Relaxed crystal structures

CaI2 (Fd-3m), relaxed in r2SCAN+rVV10:
{"group": "Fd-3m", "origin": 2, "cell": {"a": 12.522}, "sites": [["Ca", "16d", 0.5, 0.5, 0.5], ["I", "32e", 0.2503, 0.2503, 0.2503]]}

SrCa2I6 (P-31m), relaxed in r2SCAN+rVV10:
{"group": "P-31m", "cell": {"a": 7.853, "c": 7.141}, "sites": [["Sr", "1a", 0, 0, 0], ["Ca", "2d", "1/3", "2/3", 0.5], ["I", "6k", 0.3493, 0, 0.2508]]}

SrCa2I6 (P312), relaxed in r2SCAN+rVV10:
{"group": "P312", "cell": {"a": 7.882, "c": 7.021}, "sites": [["Ca", "1a", 0, 0, 0], ["Sr", "1d", "1/3", "2/3", 0.5], ["Ca", "1f", "2/3", "1/3", 0.5], ["I", "6l", 0.3407, 0.0124, 0.2423]]}

Ca2BeI6 (Cm), relaxed in r2SCAN+rVV10:
{"group": "Cm", "cell": {"a": 7.535, "b": 13.107, "c": 7.264, "beta": 110.63}, "sites": [["Ca", "4b", 0, 0.3299, 0], ["Be", "2a", 0.1233, 0, 0.3764], ["I", "2a", 0.7768, 0, 0.2812], ["I", "4b", 0.2504, 0.1535, 0.2809], ["I", "2a", 0.2275, 0, 0.7405], ["I", "4b", 0.7514, 0.1643, 0.7629]]}

Ca2BeI4Br2 (Cm), relaxed in r2SCAN+rVV10:
{"group": "Cm", "cell": {"a": 7.352, "b": 12.878, "c": 7.077, "beta": 109.75}, "sites": [["Ca", "4b", 0, 0.3259, 0], ["Be", "2a", 0.1189, 0, 0.3914], ["I", "2a", 0.7679, 0, 0.2941], ["I", "4b", 0.2561, 0.1569, 0.3049], ["I", "2a", 0.2151, 0, 0.7619], ["Br", "4b", 0.7551, 0.17, 0.7916]]}

SrCa2I6 (C2/m), relaxed in r2SCAN+rVV10:
{"group": "C2/m", "cell": {"a": 7.666, "b": 13.533, "c": 7.993, "beta": 110.33}, "sites": [["Ca", "4g", 0, 0.1651, 0], ["Sr", "2c", 0, 0, 0.5], ["I", "4i", 0.2498, 0, 0.2421], ["I", "8j", 0.2542, 0.3283, 0.2388]]}

CaI2 (C2/m), relaxed in r2SCAN+rVV10:
{"group": "C2/m", "cell": {"a": 7.692, "b": 13.299, "c": 7.724, "beta": 110.57}, "sites": [["Ca", "4g", 0, 0.1669, 0], ["Ca", "2c", 0, 0, 0.5], ["I", "4i", 0.2466, 0, 0.2557], ["I", "8j", 0.2553, 0.3331, 0.2459]]}

CaIBr (Pnma), relaxed in r2SCAN+rVV10:
{"group": "Pnma", "cell": {"a": 14.804, "b": 4.379, "c": 6.941}, "sites": [["Ca", "4c", 0.1233, 0.25, 0.008], ["Br", "4c", 0.9517, 0.25, 0.2125], ["I", "4c", 0.193, 0.75, 0.2906]]}

CaBr2 (Pnma), relaxed in r2SCAN+rVV10:
{"group": "Pnma", "cell": {"a": 7.624, "b": 4.65, "c": 9.24}, "sites": [["Ca", "4c", 0.2401, 0.25, 0.1], ["Br", "4c", 0.1406, 0.25, 0.4174], ["Br", "4c", 0.01, 0.25, 0.8409]]}
